Relaxed structures from a DFT study of a vacancy of La next to interstitial H in La2O3 (P-3m1)

They can include metastable forms and reference structures, such as a clean host or a free molecule. Learned potentials proposed many of the starting structures, and made any amorphous part.

A periodic cell (HLa47O72, charge -2), relaxed in HSE06:
120
Lattice="0 13.5758 0 11.757 -6.7879 0 0 -6.7879 -12.2783" pbc="T T T"
O 11.683 -11.248 -11.492
O 1.968 5.569 -11.494
O 5.927 -7.929 -11.414
O 9.822 -7.924 -11.367
O 3.691 -4.642 -11.411
O 7.823 -4.545 -11.366
O 11.752 -4.49 -11.4
O 9.762 -1.151 -11.412
O 1.969 -1.069 -11.441
O 5.861 -1.126 -11.373
O 7.871 2.239 -11.375
O 3.93 2.298 -11.386
H 2.895 -5.104 -11.129
La 0.067 -2.301 -10.754
La 9.895 1.118 -10.755
La 0.031 4.597 -10.758
La 3.898 4.599 -10.756
La 7.863 -9.072 -10.733
La 5.859 -5.708 -10.694
La 9.818 -5.644 -10.719
La 7.823 -2.273 -10.729
La 3.853 -2.225 -10.698
La 5.879 1.147 -10.721
La 1.954 1.174 -10.732
O 5.765 -3.442 -9.278
O 9.846 -10.199 -9.193
O 7.825 -6.78 -9.211
O 9.76 -3.444 -9.188
O 3.895 -0.002 -9.241
O 7.783 -0.036 -9.164
O 0.015 0.083 -9.2
O 1.952 3.425 -9.218
O 5.923 3.355 -9.207
O 4.201 -6.901 -9.128
O 2.002 -3.03 -9.142
O 11.513 -0.159 -9.084
La 11.746 2.273 -7.755
La 1.932 5.712 -7.79
La 9.798 -7.94 -7.706
La 7.869 -4.558 -7.682
La 3.925 -4.504 -7.741
La 1.965 -1.115 -7.665
La 5.898 -1.132 -7.698
La 9.81 -1.133 -7.695
La 7.828 2.243 -7.708
La 0.012 2.264 -7.673
La 3.895 2.279 -7.677
La 5.861 5.661 -7.698
O 7.847 4.494 -7.057
O 1.959 7.974 -7.124
O 11.747 -9.038 -7.018
O 9.818 -5.675 -7.014
O 5.887 -5.624 -7.011
O 7.82 -2.319 -7.047
O 3.947 -2.249 -6.996
O 5.844 1.126 -7.037
O 1.964 1.176 -7.004
O 9.795 1.154 -7.021
O 0.027 4.508 -7.009
O 3.876 4.516 -7.044
O 1.95 5.757 -5.358
O 9.741 -7.955 -5.305
O 3.92 -4.521 -5.261
O 5.946 -1.152 -5.294
O 7.83 2.251 -5.26
O 11.755 2.269 -5.289
O 7.855 -4.548 -5.232
O 1.971 -1.099 -5.166
O 9.794 -1.124 -5.223
O 0.017 2.261 -5.17
O 3.895 2.265 -5.187
O 5.874 5.661 -5.247
La 11.729 -9.024 -4.59
La 5.877 -5.652 -4.599
La 9.817 -5.709 -4.572
La 7.861 -2.297 -4.601
La 3.964 -2.239 -4.585
La 5.87 1.098 -4.603
La 9.805 1.151 -4.606
La 7.815 4.505 -4.615
La 0.051 4.562 -4.6
La 3.859 4.568 -4.63
La 1.949 7.969 -4.635
La 1.949 1.138 -4.485
O 11.502 -6.941 -3.197
O 4.199 -0.089 -3.163
O 2.004 3.713 -3.194
O 5.912 -3.4 -3.09
O 9.762 3.372 -3.088
O 0.025 6.841 -3.089
O 3.913 6.789 -3.057
O 7.812 6.75 -3.059
O 1.959 10.179 -3.053
O 9.786 -3.392 -3.018
O 7.824 0.016 -3.017
O 5.86 3.368 -3.032
O 1.953 1.147 -1.806
La 3.946 2.287 -1.66
La 5.913 -1.112 -1.571
La 9.76 5.635 -1.581
La 1.985 5.7 -1.583
La 0 9.06 -1.556
La 7.849 -4.534 -1.546
La 11.71 -4.486 -1.528
La 1.957 -1.167 -1.53
La 9.806 -1.129 -1.544
La 7.819 2.243 -1.534
La 5.865 5.65 -1.54
La 3.926 9.069 -1.55
O 9.79 -5.687 -0.924
O 7.872 -2.282 -0.882
O 3.96 -2.249 -0.936
O 9.797 1.134 -0.884
O 3.924 4.482 -0.858
O 7.794 4.495 -0.88
O 11.726 4.532 -0.934
O 0.026 4.573 -0.935
O 5.879 7.92 -0.889
O 1.968 7.974 -0.894
O 5.827 1.167 -0.839

A periodic cell (HLa47O72, charge -4), relaxed in HSE06:
120
Lattice="0 13.5758 0 11.757 -6.7879 0 0 -6.7879 -12.2783" pbc="T T T"
O 11.646 -11.23 -11.526
O 5.985 -7.987 -11.377
O 9.825 -7.923 -11.384
O 11.745 -4.5 -11.389
O 4.106 -4.359 -11.413
O 1.95 -1.069 -11.436
O 5.864 -1.133 -11.374
O 9.749 -1.141 -11.414
O 7.867 2.23 -11.376
O 3.937 2.27 -11.369
O 1.916 5.437 -11.411
O 7.834 -4.545 -11.345
La 5.777 -5.715 -10.782
La 0.067 -2.303 -10.759
La 9.896 1.119 -10.755
La 3.914 4.616 -10.784
La 7.897 -9.09 -10.724
La 9.806 -5.658 -10.712
La 7.81 -2.285 -10.723
La 3.86 -2.24 -10.732
La 11.729 -2.225 -10.733
La 5.877 1.139 -10.71
La 1.96 1.179 -10.718
O 9.862 -10.195 -9.207
O 7.924 -6.832 -9.157
O 9.754 -3.42 -9.202
O 0.015 0.084 -9.185
O 3.906 0.066 -9.187
O 1.952 3.347 -9.158
O 5.946 3.317 -9.175
O 4.18 -6.97 -9.115
O 5.888 -3.356 -9.12
O 1.941 -3.029 -9.108
O 11.481 -0.133 -9.106
O 7.771 -0.03 -9.146
La 3.931 -4.492 -7.775
La 1.974 5.703 -7.813
La 0.002 9.08 -7.765
La 9.784 -7.921 -7.698
La 7.846 -4.534 -7.703
La 5.901 -1.151 -7.679
La 1.956 -1.112 -7.653
La 9.813 -1.122 -7.693
La 7.811 2.229 -7.683
La 0.033 2.26 -7.66
La 3.896 2.253 -7.662
La 5.868 5.645 -7.708
O 1.969 7.971 -7.159
O 11.742 -9.026 -6.998
O 9.821 -5.657 -7.012
O 5.881 -5.637 -7.046
O 7.845 -2.296 -7.009
O 3.93 -2.25 -6.997
O 5.854 1.121 -6.979
O 1.96 1.167 -6.967
O 9.794 1.161 -7.021
O 0.04 4.517 -7.039
O 3.89 4.497 -7.028
O 7.847 4.475 -7.041
O 1.972 5.759 -5.394
O 9.732 -7.947 -5.301
O 3.923 -4.525 -5.315
O 7.839 -4.541 -5.253
O 5.933 -1.163 -5.267
O 5.868 5.661 -5.263
O 0.004 9.064 -5.317
O 1.964 -1.1 -5.153
O 9.809 -1.122 -5.242
O 7.834 2.245 -5.233
O 0.013 2.27 -5.169
O 3.901 2.254 -5.155
La 1.954 7.974 -4.661
La 11.732 -9.019 -4.575
La 9.803 -5.7 -4.588
La 5.871 -5.648 -4.622
La 3.944 -2.254 -4.572
La 7.864 -2.281 -4.586
La 5.87 1.096 -4.552
La 9.818 1.14 -4.611
La 3.862 4.548 -4.6
La 7.799 4.508 -4.611
La 0.072 4.576 -4.627
La 1.952 1.143 -4.437
O 11.464 -6.913 -3.214
O 4.166 -0.147 -3.169
O 1.929 3.766 -3.247
O 5.9 -3.47 -3.114
O 7.909 -0.014 -3.081
O 5.927 3.424 -3.058
O 9.807 3.384 -3.087
O 3.904 6.816 -3.097
O 7.802 6.756 -3.081
O 0.034 6.859 -3.129
O 1.955 10.114 -3.109
O 9.76 -3.392 -3.023
O 1.902 1.2 -1.867
La 7.823 -4.533 -1.553
La 11.669 -4.46 -1.562
La 9.773 -1.121 -1.558
La 7.89 2.275 -1.558
La 5.869 5.621 -1.553
La 1.96 5.699 -1.596
La 9.783 5.651 -1.585
La 3.928 8.998 -1.566
La 0.026 9.087 -1.557
La 5.823 -1.101 -1.513
La 2.051 -1.089 -1.416
La 3.961 2.194 -1.42
O 3.951 -2.393 -0.957
O 0.004 4.587 -0.952
O 9.769 -5.683 -0.935
O 7.858 -2.286 -0.896
O 9.829 1.135 -0.888
O 6.021 1.159 -0.944
O 7.815 4.508 -0.88
O 3.889 4.553 -0.934
O 11.737 4.551 -0.934
O 5.887 7.891 -0.883
O 1.954 7.965 -0.882
H 3.902 0.024 -0.301

A periodic cell (HLa47O72, charge -2), relaxed in DD-r2SCAN (22.5% exact exchange):
120
Lattice="0 13.59 0 11.7693 -6.795 0 0 -6.795 -12.2225" pbc="T T T"
O 11.695 -11.262 -11.428
O 5.93 -7.935 -11.358
O 9.774 -1.153 -11.359
O 1.973 -1.077 -11.381
O 1.97 5.57 -11.428
O 9.832 -7.932 -11.315
O 3.692 -4.651 -11.348
O 7.832 -4.551 -11.311
O 11.764 -4.5 -11.343
O 5.866 -1.129 -11.315
O 7.875 2.242 -11.321
O 3.933 2.295 -11.33
H 2.897 -5.112 -11.075
La 7.871 -9.081 -10.678
La 9.827 -5.653 -10.666
La 0.063 -2.304 -10.698
La 7.833 -2.275 -10.673
La 5.886 1.146 -10.667
La 9.899 1.117 -10.699
La 1.957 1.171 -10.676
La 0.028 4.597 -10.702
La 3.904 4.599 -10.698
La 5.866 -5.712 -10.643
La 3.86 -2.234 -10.647
O 9.845 -10.205 -9.156
O 7.832 -6.789 -9.174
O 5.783 -3.443 -9.238
O 9.777 -3.436 -9.152
O 3.899 -0.006 -9.194
O 0.016 0.067 -9.158
O 1.954 3.414 -9.173
O 5.922 3.369 -9.168
O 4.188 -6.901 -9.078
O 2 -3.062 -9.087
O 7.803 -0.032 -9.133
O 11.534 -0.149 -9.04
La 1.938 5.721 -7.765
La 9.811 -7.947 -7.676
La 7.871 -4.561 -7.654
La 3.919 -4.517 -7.718
La 5.898 -1.136 -7.669
La 9.819 -1.134 -7.664
La 7.842 2.248 -7.68
La 5.869 5.664 -7.666
La 0 9.065 -7.735
La 1.965 -1.118 -7.631
La 0.014 2.269 -7.643
La 3.898 2.279 -7.648
O 1.96 7.975 -7.082
O 11.757 -9.052 -6.989
O 9.826 -5.678 -6.991
O 5.893 -5.631 -6.986
O 3.951 -2.255 -6.97
O 7.826 -2.318 -7.02
O 5.854 1.127 -7.015
O 1.964 1.174 -6.972
O 9.807 1.157 -6.995
O 0.027 4.513 -6.983
O 3.882 4.519 -7.017
O 7.857 4.501 -7.027
O 9.756 -7.959 -5.27
O 5.946 -1.152 -5.264
O 1.954 5.754 -5.324
O 0 9.064 -5.259
O 7.861 -4.55 -5.206
O 3.922 -4.529 -5.234
O 9.804 -1.125 -5.198
O 3.901 2.265 -5.162
O 7.839 2.254 -5.234
O 5.88 5.667 -5.221
O 1.971 -1.105 -5.143
O 0.015 2.264 -5.149
La 11.744 -9.039 -4.564
La 5.883 -5.658 -4.575
La 7.867 -2.295 -4.574
La 3.963 -2.247 -4.56
La 5.878 1.101 -4.58
La 9.816 1.152 -4.583
La 7.824 4.511 -4.587
La 0.048 4.563 -4.574
La 3.867 4.568 -4.606
La 1.952 7.971 -4.606
La 9.826 -5.708 -4.547
La 1.95 1.136 -4.457
O 11.541 -6.931 -3.171
O 2.004 3.686 -3.169
O 5.914 -3.403 -3.074
O 4.179 -0.081 -3.142
O 9.774 3.376 -3.073
O 0.022 6.839 -3.071
O 9.797 -3.394 -3.017
O 7.831 0.015 -3.012
O 5.872 3.378 -3.029
O 3.919 6.792 -3.043
O 7.819 6.761 -3.047
O 1.962 10.186 -3.043
O 1.958 1.146 -1.763
La 3.944 2.284 -1.656
La 5.916 -1.116 -1.567
La 9.773 5.641 -1.577
La 1.986 5.7 -1.577
La 0 9.067 -1.554
La 7.855 -4.54 -1.545
La 11.729 -4.498 -1.524
La 1.959 -1.164 -1.525
La 9.818 -1.131 -1.546
La 7.828 2.247 -1.535
La 5.871 5.654 -1.54
La 3.929 9.076 -1.548
O 9.798 -5.693 -0.925
O 3.965 -2.255 -0.933
O 7.879 -2.284 -0.886
O 9.806 1.134 -0.886
O 3.929 4.483 -0.856
O 7.804 4.501 -0.881
O 11.739 4.534 -0.933
O 0.025 4.575 -0.933
O 5.884 7.926 -0.889
O 1.969 7.977 -0.894
O 5.835 1.168 -0.84

A periodic cell (HLa47O72, charge -4), relaxed in DD-r2SCAN (22.5% exact exchange):
120
Lattice="0 13.59 0 11.7693 -6.795 0 0 -6.795 -12.2225" pbc="T T T"
O 11.655 -11.244 -11.458
O 1.951 -1.073 -11.376
O 9.759 -1.144 -11.358
O 5.991 -7.995 -11.321
O 9.834 -7.932 -11.329
O 7.844 -4.55 -11.294
O 11.756 -4.51 -11.331
O 4.11 -4.361 -11.349
O 5.87 -1.132 -11.321
O 7.871 2.233 -11.322
O 3.939 2.271 -11.312
O 1.914 5.436 -11.347
La 7.902 -9.098 -10.669
La 5.786 -5.72 -10.727
La 9.812 -5.667 -10.658
La 0.064 -2.304 -10.701
La 7.816 -2.288 -10.669
La 3.868 -2.241 -10.675
La 11.739 -2.233 -10.674
La 5.882 1.141 -10.657
La 9.898 1.118 -10.698
La 1.961 1.177 -10.662
La 3.918 4.621 -10.728
O 9.858 -10.205 -9.161
O 9.767 -3.421 -9.157
O 4.172 -6.962 -9.066
O 7.92 -6.834 -9.122
O 5.902 -3.359 -9.089
O 1.944 -3.056 -9.056
O 11.506 -0.126 -9.054
O 7.792 -0.027 -9.113
O 0.012 0.066 -9.143
O 3.913 0.057 -9.146
O 1.953 3.348 -9.118
O 5.943 3.332 -9.135
La 3.924 -4.506 -7.758
La 1.972 5.711 -7.788
La 9.799 -7.933 -7.666
La 7.85 -4.539 -7.673
La 9.819 -1.125 -7.658
La 7.826 2.235 -7.654
La 5.874 5.65 -7.677
La 0.01 9.081 -7.742
La 5.902 -1.151 -7.648
La 1.957 -1.114 -7.619
La 0.031 2.262 -7.629
La 3.901 2.259 -7.632
O 1.971 7.973 -7.116
O 11.753 -9.041 -6.97
O 9.828 -5.665 -6.986
O 5.885 -5.643 -7.018
O 3.936 -2.257 -6.972
O 7.85 -2.297 -6.98
O 5.865 1.124 -6.957
O 9.805 1.161 -6.991
O 0.036 4.519 -7.01
O 3.893 4.504 -7
O 7.856 4.484 -7.01
O 1.962 1.166 -6.942
O 1.971 5.756 -5.358
O 9.747 -7.954 -5.266
O 3.924 -4.531 -5.286
O 0.007 9.069 -5.285
O 7.846 -4.545 -5.224
O 5.934 -1.161 -5.237
O 9.818 -1.123 -5.212
O 7.843 2.25 -5.204
O 5.874 5.666 -5.233
O 1.965 -1.105 -5.133
O 0.011 2.27 -5.148
O 3.905 2.256 -5.138
La 5.875 -5.654 -4.599
La 9.813 -5.701 -4.561
La 7.867 -2.281 -4.556
La 9.829 1.142 -4.584
La 3.869 4.548 -4.573
La 7.81 4.515 -4.582
La 0.066 4.573 -4.597
La 1.958 7.974 -4.634
La 11.748 -9.034 -4.548
La 3.945 -2.26 -4.547
La 5.875 1.102 -4.526
La 1.956 1.142 -4.41
O 11.498 -6.911 -3.187
O 4.149 -0.134 -3.154
O 1.931 3.738 -3.219
O 5.903 -3.464 -3.099
O 7.907 -0.014 -3.068
O 5.921 3.425 -3.05
O 9.818 3.387 -3.074
O 3.908 6.818 -3.082
O 7.811 6.768 -3.067
O 0.028 6.857 -3.105
O 1.956 10.134 -3.089
O 9.777 -3.395 -3.021
O 1.903 1.196 -1.84
La 7.83 -4.539 -1.551
La 11.688 -4.472 -1.555
La 9.788 -1.123 -1.557
La 7.895 2.275 -1.558
La 5.872 5.629 -1.553
La 1.96 5.702 -1.589
La 9.792 5.656 -1.579
La 3.929 9.011 -1.563
La 0.025 9.094 -1.553
La 5.831 -1.104 -1.511
La 2.048 -1.091 -1.414
La 3.957 2.196 -1.418
O 3.956 -2.396 -0.957
O 9.777 -5.689 -0.933
O 7.866 -2.288 -0.9
O 9.837 1.134 -0.888
O 6.025 1.161 -0.947
O 7.821 4.514 -0.884
O 0.004 4.588 -0.947
O 3.893 4.559 -0.93
O 11.745 4.551 -0.93
O 5.891 7.901 -0.884
O 1.955 7.971 -0.881
H 3.904 0.021 -0.284

A periodic cell (HLa47O72, charge -2), relaxed in r2SCAN:
120
Lattice="0 13.632 0 11.8057 -6.816 0 0 -6.816 -12.2535" pbc="T T T"
O 11.734 -11.298 -11.455
O 1.976 5.591 -11.454
O 5.948 -7.958 -11.385
O 3.701 -4.666 -11.375
O 11.8 -4.514 -11.373
O 9.804 -1.156 -11.386
O 1.979 -1.081 -11.41
O 3.945 2.302 -11.359
O 9.861 -7.957 -11.344
O 7.857 -4.566 -11.339
O 5.884 -1.132 -11.344
O 7.899 2.249 -11.35
H 2.898 -5.132 -11.108
La 7.895 -9.109 -10.703
La 5.883 -5.728 -10.669
La 9.857 -5.671 -10.692
La 0.063 -2.31 -10.723
La 7.856 -2.283 -10.697
La 3.872 -2.241 -10.673
La 5.904 1.15 -10.693
La 9.929 1.121 -10.724
La 1.963 1.174 -10.701
La 0.028 4.609 -10.727
La 3.917 4.612 -10.723
O 5.801 -3.453 -9.263
O 9.876 -10.238 -9.178
O 7.856 -6.811 -9.196
O 9.811 -3.448 -9.176
O 3.909 -0.006 -9.218
O 7.828 -0.031 -9.154
O 0.018 0.066 -9.184
O 1.96 3.424 -9.197
O 5.938 3.379 -9.192
O 4.201 -6.921 -9.099
O 2.007 -3.07 -9.11
O 11.572 -0.148 -9.06
La 1.944 5.74 -7.787
La 0 9.093 -7.757
La 9.84 -7.973 -7.698
La 7.897 -4.576 -7.676
La 3.932 -4.531 -7.741
La 1.971 -1.121 -7.653
La 5.917 -1.139 -7.691
La 9.85 -1.137 -7.686
La 0.013 2.276 -7.665
La 3.91 2.287 -7.67
La 7.866 2.254 -7.701
La 5.887 5.682 -7.688
O 1.966 8.001 -7.103
O 11.793 -9.08 -7.008
O 9.857 -5.697 -7.009
O 5.912 -5.647 -7.004
O 3.965 -2.262 -6.989
O 7.851 -2.325 -7.039
O 5.871 1.131 -7.033
O 1.97 1.177 -6.987
O 9.837 1.161 -7.013
O 0.028 4.527 -7.001
O 3.893 4.533 -7.035
O 7.88 4.514 -7.045
O 9.786 -7.984 -5.283
O 5.966 -1.155 -5.278
O 1.959 5.773 -5.339
O -0.001 9.093 -5.273
O 7.886 -4.565 -5.22
O 3.935 -4.543 -5.248
O 1.978 -1.109 -5.157
O 9.835 -1.128 -5.211
O 0.015 2.271 -5.163
O 3.913 2.272 -5.176
O 7.864 2.26 -5.247
O 5.897 5.685 -5.234
La 11.78 -9.067 -4.574
La 5.901 -5.674 -4.586
La 9.857 -5.727 -4.557
La 3.976 -2.254 -4.57
La 7.892 -2.303 -4.584
La 5.896 1.105 -4.59
La 9.847 1.155 -4.592
La 7.848 4.524 -4.597
La 0.048 4.577 -4.584
La 3.879 4.582 -4.616
La 1.958 7.997 -4.616
La 1.955 1.139 -4.471
O 11.578 -6.951 -3.183
O 4.19 -0.081 -3.151
O 2.009 3.696 -3.179
O 5.932 -3.413 -3.083
O 9.805 3.387 -3.081
O 7.846 6.781 -3.053
O 0.024 6.861 -3.079
O 1.968 10.215 -3.05
O 9.825 -3.404 -3.022
O 7.854 0.014 -3.016
O 5.893 3.389 -3.036
O 3.929 6.813 -3.05
O 1.964 1.15 -1.756
La 3.956 2.291 -1.661
La 7.88 -4.554 -1.552
La 5.935 -1.119 -1.573
La 9.847 -1.135 -1.552
La 1.992 5.719 -1.583
La 9.802 5.658 -1.582
La 0 9.095 -1.56
La 3.941 9.104 -1.554
La 11.766 -4.511 -1.529
La 1.966 -1.168 -1.529
La 7.852 2.253 -1.541
La 5.889 5.671 -1.547
O 9.829 -5.711 -0.926
O 3.977 -2.262 -0.934
O 7.902 -2.291 -0.887
O 9.837 1.137 -0.888
O 3.942 4.498 -0.859
O 7.829 4.515 -0.882
O 11.775 4.548 -0.934
O 0.025 4.589 -0.934
O 1.975 8 -0.895
O 5.903 7.951 -0.892
O 5.853 1.173 -0.843

A periodic cell (HLa47O72, charge -4), relaxed in r2SCAN:
120
Lattice="0 13.632 0 11.8057 -6.816 0 0 -6.816 -12.2535" pbc="T T T"
O 11.696 -11.281 -11.485
O 9.863 -7.956 -11.357
O 11.793 -4.524 -11.36
O 4.117 -4.38 -11.375
O 1.957 -1.077 -11.404
O 9.79 -1.147 -11.384
O 7.895 2.24 -11.351
O 1.922 5.461 -11.372
O 6.007 -8.019 -11.348
O 7.869 -4.563 -11.322
O 5.889 -1.137 -11.349
O 3.951 2.277 -11.341
La 5.805 -5.737 -10.751
La 3.93 4.632 -10.752
La 7.926 -9.127 -10.694
La 9.843 -5.684 -10.684
La 0.063 -2.311 -10.726
La 7.841 -2.294 -10.694
La 3.88 -2.249 -10.7
La 11.776 -2.24 -10.7
La 5.9 1.144 -10.682
La 9.928 1.122 -10.723
La 1.967 1.18 -10.687
O 9.889 -10.237 -9.187
O 9.8 -3.432 -9.182
O 0.013 0.066 -9.168
O 3.923 0.056 -9.171
O 5.959 3.342 -9.16
O 4.183 -6.982 -9.087
O 7.943 -6.854 -9.145
O 5.92 -3.372 -9.111
O 1.95 -3.067 -9.078
O 11.544 -0.123 -9.074
O 7.817 -0.026 -9.135
O 1.96 3.358 -9.142
La 3.937 -4.52 -7.78
La 1.978 5.729 -7.81
La 0.01 9.109 -7.765
La 9.828 -7.957 -7.688
La 7.874 -4.553 -7.695
La 5.921 -1.155 -7.67
La 9.85 -1.128 -7.68
La 7.849 2.241 -7.676
La 0.031 2.27 -7.651
La 3.913 2.266 -7.655
La 5.892 5.669 -7.698
La 1.963 -1.119 -7.641
O 1.977 7.998 -7.136
O 11.788 -9.068 -6.989
O 5.904 -5.66 -7.035
O 9.859 -5.682 -7.005
O 3.948 -2.264 -6.991
O 7.876 -2.304 -6.998
O 5.882 1.127 -6.975
O 1.967 1.169 -6.958
O 9.835 1.166 -7.009
O 0.037 4.534 -7.029
O 3.905 4.518 -7.019
O 7.879 4.497 -7.029
O 1.977 5.775 -5.372
O 9.776 -7.979 -5.281
O 3.936 -4.545 -5.3
O 5.953 -1.165 -5.251
O 0.006 9.098 -5.3
O 7.871 -4.559 -5.237
O 9.849 -1.127 -5.225
O 0.011 2.277 -5.161
O 3.918 2.263 -5.151
O 7.867 2.256 -5.218
O 5.892 5.684 -5.246
O 1.971 -1.109 -5.146
La 11.785 -9.061 -4.558
La 5.893 -5.671 -4.608
La 9.843 -5.72 -4.571
La 3.957 -2.267 -4.557
La 7.891 -2.288 -4.567
La 9.86 1.146 -4.595
La 7.834 4.528 -4.593
La 0.067 4.588 -4.607
La 3.88 4.561 -4.583
La 1.964 8 -4.644
La 5.893 1.105 -4.536
La 1.961 1.146 -4.423
O 11.534 -6.933 -3.198
O 4.161 -0.134 -3.164
O 1.938 3.749 -3.23
O 5.92 -3.474 -3.107
O 7.931 -0.015 -3.075
O 5.942 3.436 -3.057
O 9.849 3.398 -3.08
O 3.918 6.839 -3.088
O 7.836 6.788 -3.074
O 0.031 6.879 -3.114
O 1.963 10.163 -3.097
O 9.804 -3.405 -3.025
O 1.908 1.201 -1.839
La 7.854 -4.552 -1.558
La 11.722 -4.484 -1.56
La 9.816 -1.127 -1.563
La 7.92 2.283 -1.564
La 5.891 5.646 -1.559
La 1.967 5.72 -1.594
La 9.823 5.673 -1.585
La 3.941 9.037 -1.57
La 0.025 9.122 -1.559
La 5.848 -1.107 -1.516
La 2.055 -1.094 -1.418
La 3.97 2.203 -1.422
O 3.967 -2.404 -0.955
O 9.807 -5.707 -0.934
O 7.888 -2.295 -0.901
O 9.868 1.137 -0.891
O 6.044 1.166 -0.946
O 7.846 4.528 -0.885
O 0.003 4.603 -0.948
O 3.905 4.572 -0.932
O 11.783 4.566 -0.931
O 5.909 7.925 -0.887
O 1.961 7.994 -0.882
H 3.916 0.021 -0.297
